Relaxed structures: ScY on amorphous Al2O3

The learned potential PET-MAD made the oxide and the electrode by melting and quenching. DFT then relaxed the atoms toward forces of 0.1 eV/Å.

A periodic stack of oxide and electrode (Al58O87Sc21Y21), relaxed in r2SCAN:
187
Lattice="10.5 0 0 0 10.5 0 0 0 26.7838" pbc="T T T"
O 0.834 6.753 0.077
O 6.458 6.835 0.113
O 8.852 8.412 0.156
Al 8.405 10.252 0.175
O 9.107 5.781 0.294
Al 1.577 2.955 0.374
O 3.364 2.517 0.53
Al 4.748 1.399 0.624
O 4.208 10.22 0.827
Al 5.205 5.901 0.947
O 1.889 9.459 0.918
O 0.12 3.879 0.957
Al 7.454 7.914 1.076
O 3.598 6.499 1.218
O 6.945 9.579 1.187
O 0.862 1.381 1.267
Al 0.066 5.644 1.425
O 8.714 0.704 1.767
Al 9.387 2.413 1.769
O 5.939 1.576 1.872
Al 3.048 9.821 2.246
O 5.95 5.193 2.33
O 7.953 3.453 2.439
O 1.386 6.109 2.506
Al 7.16 0.237 2.553
O 7.682 7.08 2.608
Al 2.947 6.792 2.836
Al 7.855 5.226 2.868
Al 0.812 0.795 3.007
O 9.621 5.488 3.021
Al 6.429 2.737 3.14
O 2.682 0.745 3.239
O 3.486 8.438 3.258
O 10.398 2.277 3.378
O 0.541 9.749 3.749
O 7.15 9.489 3.844
O 3.573 5.696 4.03
Al 0.512 5.828 4.033
O 6.961 1.367 4.117
O 5.204 3.534 4.145
Al 5.349 5.38 4.052
Al 7.163 7.785 4.137
O 5.57 7.18 4.477
O 7.217 5.073 4.563
O 1.296 7.102 4.946
Al 2.85 0.784 5.047
Al 0.345 2.943 4.992
O 1.216 4.519 4.953
Al 1.156 8.873 5.139
Al 4.26 8.379 5.182
Al 6.74 0.022 5.259
O 2.771 9.571 5.514
O 1.357 1.583 5.571
O 8.123 7.637 5.607
Al 2.696 5.665 5.665
Al 4.841 3.066 5.83
O 4.228 1.44 5.868
O 9.407 3.305 5.881
Al 7.835 4.035 5.907
O 5.397 9.578 5.911
O 3.689 4.299 6.333
O 3.659 7.114 6.315
Al 8.954 8.926 6.548
O 8.041 10.407 6.455
O 6.447 3.169 6.579
O 0.167 9.185 6.594
Al 7.58 6.749 7.119
O 8.246 5.189 7.169
Sc 4.614 0.118 7.809
Y 0.862 0.903 7.776
O 6.067 6.799 8.021
O 8.555 7.965 8.018
Y 10.014 4.301 8.144
Al 4.109 7.227 8.081
Al 8.095 0.543 8.274
Y 2.889 3.802 8.321
Sc 6.516 2.791 8.665
Y 0.165 8.218 9.095
Sc 6.873 8.274 9.376
Sc 5.508 5.48 9.937
Sc 2.359 6.095 10.216
Sc 9.312 1.835 10.32
Sc 4.059 2.219 10.508
Sc 6.376 0.387 10.684
Y 3.909 8.84 10.735
Sc 1.407 0.187 11.305
Y 9.18 5.708 11.502
Sc 8.958 9.287 11.857
Y 1.227 3.463 11.981
Y 6.969 3.077 12.247
Sc 1.113 7.764 12.381
Sc 6.439 7.293 12.508
Y 4.187 4.861 13.126
Sc 9.694 1.295 13.322
Y 3.84 1.004 13.363
Sc 6.766 10.16 14.083
Sc 3.921 8.299 14.244
Sc 1.131 9.705 14.752
Y 9.079 4.07 14.874
Y 1.53 5.887 14.862
Y 8.867 7.668 14.989
Y 1.645 2.373 15.493
Y 6.167 2.46 15.676
Sc 5.804 6.062 15.788
Sc 9.226 0.775 16.299
Y 3.778 10.498 16.899
Sc 3.207 7.305 17.222
Sc 3.836 4.04 17.406
Y 0.263 4.722 17.811
Y 6.801 8.864 17.759
Y 0.187 8.679 17.936
Al 7.737 5.687 18
Y 7.931 2.579 18.843
Y 1.18 1.608 18.932
O 8.824 4.671 19.181
O 7.087 6.936 19.235
O 4.105 4.287 19.461
O 1.199 5.866 19.477
Sc 5.201 6.192 19.52
O 9.588 7.66 19.53
Al 3.863 9.029 19.707
O 7.34 9.494 19.926
Al 2.257 4.461 19.959
O 6.25 1.963 20.199
Al 8.034 7.921 20.504
Al 5.203 3.362 20.574
Al 9.893 3.829 20.553
Al 0.104 6.705 20.637
O 3.906 7.405 20.581
Al 6.422 0.227 20.748
O 4.703 10.226 20.944
O 8.679 2.782 21.278
O 5.866 4.853 21.281
O 2.757 5.034 21.645
O 1.294 7.571 21.577
O 10.203 5.184 21.717
O 4.163 2.571 21.821
O 6.881 7.497 21.897
O 9.305 7.628 21.986
Al 3.953 0.776 22.13
Al 2.896 6.906 22.053
O 7.174 0.443 22.364
Al 5.96 6.113 22.476
O 2.307 0.759 22.584
Al 8.108 1.92 22.643
Al 2.973 3.63 22.691
Al 0.302 7.654 23.098
O 3.064 8.581 23.119
O 1.307 3.392 23.172
O 4.387 6.458 23.186
Al 8.088 7.527 23.331
Al 0.411 4.953 23.353
O 4.967 0.688 23.62
O 0.392 9.352 23.622
Al 2.054 9.916 23.605
O 9.547 1.4 23.664
O 1.4 6.331 23.736
O 6.995 2.629 23.874
O 6.967 6.179 23.982
O 8.097 9.196 23.968
Al 5.273 2.314 24.076
Al 6.537 10.152 24.076
O 3.929 3.449 24.206
Al 4.244 7.889 24.195
Al 0.289 2.514 24.306
Al 9.498 10.204 24.288
O 9.534 7.075 24.421
O 10.008 4.102 24.698
O 5.536 8.859 24.678
O 2.331 10.232 25.34
O 7.384 0.536 25.569
Al 6.568 5.615 25.567
O 1.166 2.004 25.697
Al 7.327 2.369 25.726
O 3.344 7.638 25.737
O 5.429 2.277 25.942
O 7.449 4.189 25.886
Al 3.894 3.667 25.984
O 9.965 10.388 25.987
Al 9.781 7.174 26.136
O 4.972 5.037 26.2
Al 9.19 4.163 26.298
O 2.354 4.526 26.335
Al 2.482 6.284 26.526
Al 3.205 9.246 26.473
Al 1.063 0.331 26.576
O 8.837 2.463 26.736

A periodic stack of oxide and electrode (Al58O87Sc21Y21), relaxed in r2SCAN:
187
Lattice="10.5 0 0 0 10.5 0 0 0 26.1405" pbc="T T T"
O 9.875 1.131 0.1
O 5.012 1.08 0.247
O 2.631 1.92 0.341
O 7.544 2.806 0.351
O 6.671 7.64 0.518
O 2.097 10.014 0.465
Al 2.037 8.086 0.772
Al 8.257 1.305 0.924
Al 0.267 10.154 0.922
O 3.905 8.17 1.032
O 0.212 3.291 1.333
O 4.92 3.682 1.294
Al 6.658 4.308 1.327
Al 1.277 4.811 1.458
O 2.065 6.487 1.598
O 0.487 8.489 1.683
Al 2.589 0.721 1.896
O 10.233 5.495 2.161
O 0.838 0.696 2.334
Al 6.966 7.409 2.314
O 6.245 5.776 2.442
Al 9.543 3.888 2.497
O 8.574 1.063 2.569
O 7.803 3.98 2.677
Al 10.226 7.212 2.707
Al 4.216 8.54 2.733
Al 3.948 3.502 2.802
O 2.478 4.479 2.887
O 8.562 7.568 2.855
O 3.457 1.847 2.998
O 3.332 9.975 3.15
O 5.924 8.639 3.189
Al 2.389 6.209 3.309
Al 10.041 1.123 3.515
O 3.843 7.064 3.72
O 10.022 2.989 3.956
Al 6.724 4.77 3.95
O 5.099 3.87 4.106
O 0.928 6.828 4.065
Al 3.607 0.822 4.526
O 10.13 0.027 4.815
O 5.507 0.638 4.778
Al 6.075 9.408 4.837
O 6.577 6.188 5.067
O 7.478 3.57 5.212
Al 4.874 6.725 5.161
O 2.893 2.692 5.368
Al 9.248 3.781 5.37
Al 6.634 1.934 5.462
O 9.363 5.562 5.48
O 7.535 8.847 5.595
Al 4.255 3.739 5.741
Al 0.477 6.573 5.797
O 4.837 8.417 5.779
Al 8.997 9.864 5.923
O 2.954 0.048 6.014
O 4.054 5.457 6.041
O 7.969 1.026 6.068
Al 8.158 7.009 6.178
O 9.785 7.959 6.221
Al 1.474 3.134 6.349
O 1.264 4.927 6.535
O 1.852 7.63 6.547
O 5.492 2.76 6.574
O 10.152 2.809 6.573
Al 3.186 8.877 6.772
Sc 6.719 4.545 7.446
Al 8.869 1.594 7.591
O 9.425 10.267 7.683
Al 2.533 0.593 7.892
O 1.893 2.324 7.854
Sc 0.372 8.684 7.928
Y 2.862 6.051 8.04
Y 5.758 8.016 8.206
Y 10.294 4.327 8.437
Sc 5.44 1.827 8.492
Y 8.171 6.463 9.552
Sc 2.622 3.005 9.68
Y 8.061 10.132 9.758
Y 3.154 9.102 9.937
Sc 7.837 2.973 10.076
Sc 5.339 4.616 10.208
Sc 0.651 6.933 10.658
Y 0.566 0.56 11.056
Y 5.097 1.126 11.516
Sc 10.369 3.7 11.774
Y 5.813 7.961 11.813
Y 3.138 5.691 12.178
Sc 7.753 5.398 12.469
Sc 9.176 8.564 12.616
Sc 2.441 2.618 12.832
Sc 8.184 1.169 12.861
Sc 1.848 8.682 13.458
Sc 0.18 6.027 13.632
Y 5.629 3.501 14.163
Sc 0.462 0.961 14.476
Y 3.845 0.489 14.734
Y 6.623 9.441 14.656
Y 9.21 3.521 15.003
Y 4.351 6.904 15.335
Sc 7.875 6.456 15.457
Y 2.481 4.012 15.654
Y 9.434 9.287 16.086
Sc 0.974 6.871 16.328
Sc 7.291 1.442 16.793
Sc 2.266 9.543 17.176
Al 3.987 1.851 17.35
Y 6.075 4.381 17.713
Y 0.735 2.062 17.811
Y 6.648 8.28 18.048
Sc 9.406 5.182 18.067
O 8.616 9.236 18.427
Y 2.911 5.932 18.744
O 1.387 10.389 18.705
Sc 10.361 8.116 18.891
O 7.284 1.1 19.081
O 4.403 1.706 19.186
O 10.082 3.751 19.416
Al 8.452 2.753 19.484
O 9.777 1.305 19.624
O 4.639 4.362 19.7
O 5.443 9.562 19.659
Al 8.622 10.458 19.681
Al 5.714 0.79 19.895
O 1.763 2.169 20.026
Al 3.488 2.939 20.088
Al 0.792 0.487 20.233
O 4.504 6.981 20.176
Al 0.83 3.584 20.577
O 10.204 9.413 20.552
O 2.222 4.666 20.714
Al 8.54 6.335 20.651
Al 4.535 8.602 20.793
Al 5.247 5.546 20.851
O 6.944 5.423 21.18
O 8.099 2.69 21.404
O 8.039 10.344 21.358
O 5.779 1.359 21.566
O 8.052 7.705 21.686
O 3.104 9.154 21.684
O 1.04 0.468 22.016
O 3.677 2.904 21.954
Al 9.16 9.056 22.041
Al 7.836 4.254 22.121
O 9.312 5.235 22.205
O 0.457 3.199 22.275
Al 2.98 4.497 22.32
Al 7.502 1.218 22.35
O 5.407 8.722 22.36
O 4.536 5.361 22.505
Al 1.586 9.365 22.536
O 0.153 8.42 22.947
Al 4.886 2.047 23.044
Al 6.909 8.084 22.995
Al 0.254 1.638 23.059
Al 0.028 4.609 23.32
Al 4.102 9.524 23.362
O 9.136 1.064 23.459
O 1.782 5.193 23.47
O 7.06 4.131 23.694
O 8.132 9.158 23.713
O 3.931 0.787 23.845
O 6.47 1.306 23.858
Al 5.434 5.139 24.079
O 6.507 6.765 24.128
O 2.418 9.467 24.083
O 1.242 1.651 24.491
O 4.643 3.444 24.51
O 9.839 3.699 24.728
Al 0.039 7.869 24.659
Al 8.906 10.393 24.826
O 9.336 6.676 24.946
O 5.16 9.178 24.851
Al 2.542 0.526 25.069
Al 8.085 3.784 25.131
Al 2.458 5.761 25.067
Al 5.985 0.274 25.249
O 4.228 6.179 25.157
O 1.59 7.284 25.342
Al 7.708 6.753 25.476
O 10.175 9.354 25.498
Al 0.693 2.684 25.89
Al 5.038 7.707 25.856
O 7.574 0.045 26.004
O 1.831 4.395 25.966
Al 4.305 2.627 26.108
O 7.34 5.143 26.053

A periodic stack of oxide and electrode (Al58O87Sc21Y21), relaxed in r2SCAN:
187
Lattice="10.5 0 0 0 10.5 0 0 0 27.2282" pbc="T T T"
O 8.503 8.518 0.053
O 6.306 10.487 0.196
O 0.801 0.902 0.415
O 8.487 1.756 0.545
O 5.96 7.406 0.463
Al 6.806 8.882 0.741
Al 6.596 5.824 0.806
Al 9.531 7.253 0.839
Al 2.513 1.148 1.118
Al 3.477 6.054 1.139
O 5.001 5.018 1.255
Al 10 1.614 1.467
Al 2.01 8.703 1.517
Al 7.251 0.965 1.74
O 8.167 6.466 1.69
O 0.5 7.725 1.736
O 3.165 2.636 1.759
O 6.09 2.26 1.88
O 2.123 5.233 1.985
O 3.341 7.646 2.118
Al 4.833 3.392 2.197
O 2.352 10.292 2.328
O 7.031 9.63 2.371
O 0.584 2.406 2.685
O 8.901 1.092 2.809
Al 1.083 6.345 2.862
Al 2.222 3.338 3.137
Al 8.356 6.091 3.391
O 4.038 4.05 3.619
O 10.09 5.757 3.582
O 7.218 4.879 3.786
Al 6.813 8.868 3.934
Al 3.519 7.884 3.974
Al 2.228 0.228 4.107
Al 9.996 1.679 4.104
O 1.698 7.515 4.058
O 5.344 7.913 4.219
O 2.748 1.876 4.327
O 8.025 7.603 4.31
O 1.7 4.491 4.461
O 0.566 0.328 4.692
O 5.555 1.739 4.889
O 3.175 9.463 4.921
Al 3.358 4.776 5.045
O 9.982 3.246 5.082
Al 0.065 4.929 5.157
O 3.658 6.493 5.26
O 6.892 9.909 5.308
Al 7.271 4.738 5.496
O 8.866 1.089 5.622
Al 4.026 2.058 5.569
Al 6.942 1.218 5.719
Al 1.205 7.65 5.754
O 8.842 5.618 5.904
Al 5.195 7.104 5.858
O 10.157 8.512 5.852
Al 8.748 7.431 5.952
O 7.381 3.158 6.269
O 3.874 3.694 6.341
O 0.861 6.019 6.349
Al 10.278 10.318 6.298
Al 9.05 2.671 6.442
O 6.08 5.702 6.376
O 3.625 0.879 6.865
Al 3.395 9.581 6.894
O 5.051 8.541 6.956
Al 6.635 9.455 7.037
O 2.203 8.24 7.072
O 7.846 8.181 7.253
O 6.801 0.671 7.43
O 9.692 2.979 7.97
Y 5.124 4.415 8.047
Y 1.897 6.324 8.319
Sc 3.475 1.269 8.889
Sc 0.029 1.496 9.044
Y 9.055 4.57 9.307
Y 8.729 8.456 9.343
Y 6.797 1.108 9.527
Y 4.861 8.214 9.473
Y 1.612 9.419 9.916
Al 1.535 4.04 10.232
Sc 3.879 5.478 10.898
Sc 7.41 6.301 11.396
Sc 0.475 6.642 11.36
Sc 9.238 0.427 11.695
Sc 1.627 1.738 11.679
Y 6.287 3.353 12.07
Sc 6.508 9.244 12.057
Y 9.72 3.879 12.361
Y 4.235 0.744 12.855
Y 3.185 7.901 12.889
Y 2.6 4.179 13.606
Sc 8.812 8.247 13.628
Sc 1.015 9.987 13.653
Sc 5.865 6.551 13.815
Sc 7.552 0.922 14.179
Sc 10.363 2.137 14.742
Sc 7.959 4.659 14.927
Y 0.471 6.331 15.243
Sc 5.421 3.139 15.319
Y 5.354 9.512 15.49
Y 2.75 1.568 16.044
Sc 4.014 5.87 15.982
Sc 2.357 8.707 16.219
Sc 9.922 9.967 16.419
Y 7.918 7.477 16.766
Sc 9.711 4.015 17.216
Y 7.373 1.437 17.585
Sc 4.791 7.658 18.103
Y 6.37 4.739 18.299
Sc 0.47 1.648 18.623
O 9.066 2.675 18.554
Y 2.748 4.383 18.559
Y 0.451 7.419 19
Al 8.902 9.837 18.957
Y 3.298 10.367 19.08
O 6.798 2.958 19.769
O 7.782 0.539 20.094
O 5.102 0.755 20.225
Al 8.493 2.275 20.209
O 2.333 6.048 20.156
O 4.664 7.956 20.186
O 3.92 3.374 20.325
O 1.952 8.899 20.351
O 9.855 9.229 20.422
O 6.682 5.732 20.46
O 9.36 6.635 20.491
O 10.142 1.593 20.731
Al 2.511 2.266 20.738
Al 5.373 2.478 20.659
Al 3.014 7.607 20.752
Al 0.72 10.364 20.785
Al 6.406 10.232 20.93
Al 6.103 7.292 20.99
Al 8.294 5.34 21.052
O 7.306 8.602 21.126
O 8.978 3.741 21.177
Al 9.017 8.093 21.42
Al 0.213 3.29 21.57
Al 2.291 5.337 21.843
O 0.583 5.118 22.206
O 2.911 7.063 22.396
O 2.991 1.331 22.491
O 5.522 2.57 22.49
O 5.566 10.185 22.521
O 0.674 10.195 22.615
O 5.721 7.28 22.724
O 8.247 5.893 22.774
O 9.97 7.815 22.942
O 3.61 4.849 22.975
O 0.39 2.578 23.23
Al 4.622 1.157 23.312
Al 10.012 6.045 23.262
Al 1.463 1.079 23.371
Al 4.266 6.507 23.491
Al 4.92 3.843 23.648
Al 0.669 8.809 23.865
Al 7.024 6.579 23.954
Al 5.497 9.1 23.986
O 5.71 5.341 24.252
O 4.036 2.61 24.547
O 7.093 8.499 24.499
O 10.403 5.097 24.698
O 4.237 7.905 24.673
O 2.05 9.658 24.678
O 4.971 0.119 24.805
O 1.352 7.234 24.81
Al 0.27 3.26 24.873
O 1.328 1.515 25.175
O 8.369 6.609 25.225
O 10.073 9.409 25.27
Al 8.569 8.426 25.495
Al 2.718 8.129 25.625
Al 2.792 2.498 25.739
O 9.223 3.319 25.762
O 1.739 3.942 25.841
O 6.317 2.336 25.933
Al 1.276 5.783 25.947
Al 9.036 5.148 26.022
Al 1.042 10.352 26.079
Al 5.329 0.978 26.32
Al 7.73 2.904 26.672
O 2.771 6.512 26.763
O 3.542 1.303 26.86
O 7.574 4.687 27.047
O 10.27 6.003 27.034
O 2.084 9.145 27.053

A periodic stack of oxide and electrode (Al58O87Sc21Y21), relaxed in r2SCAN:
187
Lattice="10.5 0 0 0 10.5 0 0 0 26.8431" pbc="T T T"
Al 4.704 4.689 0.037
O 7.857 2.563 0.124
Al 7.575 6.457 0.19
O 5.768 6.027 0.342
O 8.045 10.443 0.376
O 5.132 2.938 0.452
O 2.958 4.879 0.663
O 3.53 8.027 0.765
O 4.271 0.291 0.91
O 6.734 8.283 1.01
Al 1.976 6.979 1.122
Al 2.607 9.684 1.139
Al 6.668 2.685 1.411
O 0.557 5.679 1.41
Al 0.408 1.553 1.545
Al 5.143 7.538 1.481
O 1.228 8.586 1.701
O 8.508 6.509 1.792
O 1.858 0.598 2.024
O 1.205 2.994 1.979
Al 8.202 0.191 2.057
O 6.65 1.067 2.313
Al 5.05 0.291 2.5
O 6.852 3.955 2.48
Al 1.77 4.661 2.476
O 8.807 9.127 2.48
Al 7.564 7.79 2.614
O 9.574 1.176 2.654
O 2.602 6.388 2.794
O 5.933 6.67 2.848
O 4.941 9.07 2.823
Al 10.487 8.805 2.979
Al 2.418 2.009 3.128
Al 9.647 5.888 3.141
O 3.074 3.686 3.331
O 4.036 1.232 3.587
Al 6.566 5.185 3.615
O 0.416 4.811 3.852
O 10.291 7.348 3.886
O 8.146 5.789 4.281
O 7.25 8.248 4.323
Al 10.141 0.939 4.379
Al 2.931 6.948 4.446
Al 5.565 8.66 4.442
O 1.246 1.692 4.541
O 0.014 9.763 4.479
Al 3.747 4.093 4.882
O 5.454 4.581 4.925
O 4.494 7.48 5.14
O 2.019 8.251 5.139
O 5.83 10.317 5.083
Al 4.556 1.156 5.345
O 8.792 1.501 5.396
O 2.68 5.405 5.385
Al 0.869 5.045 5.573
Al 7.839 7.079 5.61
Al 0.207 8.179 5.63
O 3.455 2.644 5.837
Al 7.175 0.744 5.912
O 6.014 2.082 5.908
O 3.219 0.185 6.1
Al 2.065 1.573 6.134
O 9.034 8.183 6.317
O 0.326 3.626 6.481
Al 6.138 3.783 6.5
O 7.889 4.096 6.507
O 0.488 6.489 6.458
Al 9.161 2.907 6.619
Al 2.721 9.036 6.639
Y 4.876 6.729 7.257
O 0.974 9.102 7.275
O 7.452 0.106 7.492
O 1.134 1.304 7.563
Y 8.096 8.647 8.255
Y 1.131 7.047 8.495
Sc 0.547 2.964 8.589
Al 0.618 10.365 8.634
Y 7.81 4.992 8.659
Sc 8.003 1.397 8.953
Y 4.564 3.652 9.456
Y 4.481 9.89 9.54
Sc 4.252 6.655 10.641
Sc 2.383 1.607 11.055
Sc 9.569 6.757 11.14
Sc 9.15 3.264 11.332
Sc 1.598 4.821 11.309
Y 9.735 0.114 11.366
Sc 6.247 1.692 11.527
Sc 6.645 5.254 11.885
Y 1.859 8.524 11.864
Y 6.935 8.676 11.855
Sc 4.308 0.162 13.184
Sc 3.885 3.983 13.25
Sc 4.514 7.442 13.659
Y 9.695 4.956 13.806
Y 1.127 2.092 13.954
Y 6.825 3.285 14.24
Y 9.773 8.472 14.413
Sc 1.835 6.308 14.549
Sc 7.284 0.174 14.566
Sc 7.208 6.515 15.044
Sc 2.217 9.588 15.162
Sc 4.428 5.641 16.091
Y 4.288 1.63 16.204
Y 5.39 8.85 16.418
Y 9.277 2.368 16.511
Sc 2.007 3.895 16.707
Sc 9.823 5.811 16.948
Sc 6.425 3.86 17.418
Y 2.139 7.663 17.723
Y 9.183 9.098 17.924
Y 1.491 0.718 18.274
Sc 6.963 0.913 18.308
Y 6.792 6.878 18.789
Al 4.14 2.353 19.094
O 6.889 4.803 19.092
Al 8.552 4.058 19.303
O 2.438 9.471 19.402
O 10.306 10.002 19.726
Al 9.907 6.584 19.837
Y 4.543 9.301 19.903
O 8.532 7.903 20.121
O 7.839 0.974 20.209
O 0.428 1.959 20.315
O 5.486 2.619 20.442
O 0.995 7.404 20.438
Al 1.114 9.128 20.483
Al 9.576 0.874 20.589
O 3.097 2.917 20.558
O 1.2 4.984 20.853
O 5.985 7.485 20.863
Al 1.43 3.227 21
O 8.185 3.51 21.137
Al 7.007 2.212 21.174
O 9.347 5.781 21.358
Al 2.214 6.377 21.417
Al 4.472 3.711 21.474
O 3.719 5.354 21.532
O 3.469 7.805 21.595
Al 7.605 7.819 21.623
Al 4.987 6.498 21.97
O 1.491 9.777 22.08
O 6.028 4.75 22.193
Al 7.988 4.961 22.328
O 4.244 10.452 22.33
O 9.359 0.322 22.35
Al 0.16 5.152 22.422
Al 3.096 9.194 22.615
O 6.651 1.359 22.733
O 0.937 3.468 22.712
O 7.629 6.633 22.937
O 7.1 8.992 22.859
O 4.472 2.998 23.133
O 1.296 6.454 23.083
Al 7.776 0.061 23.207
Al 4.908 1.288 23.283
Al 0.289 10.307 23.303
O 9.328 4.525 23.554
O 5.17 6.557 23.751
Al 5.232 4.602 23.948
Al 10.464 3.085 24.107
O 0.812 1.265 24.19
Al 6.621 7.585 24.162
O 2.961 8.561 24.242
O 0.203 8.943 24.323
Al 1.337 7.648 24.483
O 9.019 2.432 24.854
O 7.966 10.461 24.921
O 4.536 0.764 24.992
O 6.575 4.248 24.972
O 3.945 4.518 25.254
O 5.638 8.868 25.342
Al 3.99 9.483 25.382
O 0.743 4.121 25.548
Al 8.086 3.774 25.574
O 7.735 7.567 25.614
Al 1.422 0.942 25.779
Al 2.431 4.001 26.009
Al 8.695 1.156 26.076
O 1.194 6.827 26.09
O 2.584 2.24 26.233
Al 7.224 9.206 26.215
O 2.421 10.064 26.229
O 8.8 5.204 26.396
Al 4.211 1.601 26.544
Al 0.043 5.497 26.531
O 10.454 1.109 26.767

A periodic stack of oxide and electrode (Al58O87Sc21Y21), relaxed in r2SCAN:
187
Lattice="10.5 0 0 0 10.5 0 0 0 26.271" pbc="T T T"
O 7.73 8.542 0.117
Al 10.127 3.374 0.409
O 6.938 6.078 0.74
Al 0.259 6.516 0.828
O 9.255 1.847 0.965
O 1.953 6.441 1.05
O 1.406 3.221 1.107
O 4.538 1.631 1.245
O 6.66 3.424 1.174
O 4.103 4.566 1.236
Al 7.451 1.789 1.273
O 9.973 5.015 1.31
O 2.658 9.4 1.42
Al 10.114 0.331 1.482
Al 5.005 10.326 1.478
O 6.745 0.151 1.572
O 5.614 8.418 1.643
Al 7.534 9.104 1.798
Al 5.047 3.202 1.906
O 0.159 7.886 1.983
O 1.08 0.909 2.225
Al 2.906 5.502 2.151
Al 1.916 8.091 2.361
Al 7.118 6.043 2.515
O 9.051 9.899 2.652
O 7.883 7.628 2.801
Al 1.415 2.66 2.875
Al 2.526 0.164 3.02
O 3.245 7.088 3.016
O 7.686 1.935 3.087
Al 9.706 4.672 3.051
O 7.961 4.684 3.218
Al 4.864 7.724 3.174
O 4.362 10.271 3.154
Al 9.527 7.965 3.349
O 10.35 3.156 3.422
O 2.202 4.45 3.374
O 5.596 6.111 3.388
O 5.447 3.449 3.579
O 9.998 6.187 3.836
O 1.706 9.274 3.806
O 2.615 1.731 3.957
Al 8.54 0.848 4.24
Al 7.257 3.313 4.169
Al 5.48 10.332 4.599
Al 5.046 4.849 4.68
O 5.34 8.533 4.678
O 10.174 0.612 5.038
O 9.938 8.301 5.037
O 7.184 10.498 4.977
Al 1.993 4.586 5.157
Al 0.636 9.604 5.229
O 8.381 2.381 5.416
O 3.633 3.839 5.532
O 6.581 4.406 5.543
Al 10.253 6.575 5.537
O 4.902 1.076 5.663
Al 3.33 1.936 5.698
O 1.467 6.189 5.712
O 4.422 6.156 5.837
O 0.897 3.471 5.962
Al 5.465 7.563 6.139
Al 10.131 2.15 6.207
O 9.242 5.725 6.665
O 1.497 9.138 6.67
Al 7.503 5.194 6.93
O 6.877 6.913 6.862
Y 6.874 1.47 6.974
Y 2.651 7.287 7.266
Sc 4.565 4.514 7.429
O 4.654 8.401 7.454
Sc 1.732 3.233 7.928
Y 1.393 0.026 8.331
Al 4.318 2.014 8.774
Y 9.786 5.499 8.831
Sc 6.267 6.974 8.85
Sc 4.378 9.482 9.132
Sc 6.732 3.833 9.536
Y 9.574 2.059 9.617
Sc 3.538 5.484 10.16
Y 8.937 8.864 10.398
Y 6.32 0.743 10.816
Y 2.389 1.99 10.99
Sc 2.018 8.339 11.316
Sc 7.731 5.857 11.452
Y 0.627 4.965 11.877
Sc 5.441 8.024 11.864
Sc 5.1 3.572 12.511
Sc 0.032 0.224 12.586
Y 8.472 2.861 12.74
Sc 4.109 0.279 13.241
Sc 9.817 7.574 13.272
Sc 3.275 6.188 13.388
Sc 7.519 10.01 13.646
Y 1.952 2.914 14.267
Sc 6.73 5.742 14.297
Sc 1.706 9.027 14.856
Y 5.052 8.416 15.155
Y 6.372 2.366 15.367
Sc 9.687 0.879 15.619
Sc 1.094 6.028 15.579
Sc 9.067 4.207 15.747
Y 8.89 8.137 16.173
Y 3.857 4.785 16.478
Y 3.354 0.777 16.579
Y 6.791 10.251 17.471
Y 6.646 6.224 17.673
Y 0.984 3.09 17.752
Sc 3.533 8.071 17.942
Al 7.946 3.398 18.396
Y 10.169 5.868 18.525
Y 0.47 9.784 18.635
O 2.87 3.888 19.083
Al 8.378 8.099 19.118
O 6.981 4.645 19.382
Al 3.329 5.639 19.371
O 8.35 2.216 19.745
O 6.734 10.093 19.713
O 4.346 8.386 19.805
O 6.752 7.256 19.923
O 10.035 8.129 19.996
O 0.557 3.079 20.085
O 2.236 6.908 20.369
O 0.56 0.532 20.451
Al 7.226 1.084 20.546
Al 2.286 3.11 20.519
Al 6.2 5.64 20.579
Al 5.939 8.788 20.605
O 10.265 5.61 20.75
Al 9.81 1.804 20.777
O 4.445 5.427 20.808
Al 0.599 7.13 21.034
Al 3.43 8.094 21.312
O 5.87 1.675 21.354
O 8.636 0.529 21.509
O 2.938 1.715 21.477
Al 1.746 0.409 21.721
Al 0.261 4.273 21.762
O 2.077 4.316 21.831
O 2.076 9.165 21.803
O 7.419 8.479 21.975
O 4.877 9.187 22.047
Al 4.523 1.954 22.323
O 10.063 2.725 22.274
O 6.599 5.708 22.376
Al 3.516 5.138 22.492
O 3.622 6.968 22.716
Al 8.415 9.772 22.66
O 4.66 3.688 22.773
O 0.567 7.297 22.814
Al 6.962 7.279 23.178
Al 6.259 4.212 23.302
O 1.102 0.279 23.366
O 7.539 3.058 23.39
O 10.106 4.829 23.405
Al 1.092 8.943 23.362
Al 5.45 9.77 23.61
O 7.097 10.403 23.676
O 4.66 0.933 23.8
O 9.706 9.208 23.753
Al 9.424 3.213 23.918
Al 9.949 6.444 23.928
O 8.321 7.027 24.201
Al 7.458 1.502 24.259
O 9.164 1.416 24.375
O 3.09 5.312 24.372
O 5.847 8.118 24.362
Al 3.43 7.078 24.484
O 2.378 8.569 24.701
Al 0.244 0.82 24.856
O 5.931 4.654 24.987
O 0.514 2.775 25.103
O 3.734 2.978 25.446
Al 9.188 8.584 25.383
O 10.351 7.158 25.541
Al 4.786 1.493 25.597
O 8.766 3.947 25.58
O 1.953 0.803 25.721
O 6.567 1.66 25.727
Al 4.227 4.815 25.665
Al 2.102 2.551 25.914
O 4.465 6.733 25.907
Al 2.755 9.775 25.983
O 4.508 10.16 25.972
O 10.166 10.017 26.143
Al 7.226 4.524 26.19
Al 6.073 7.548 26.199
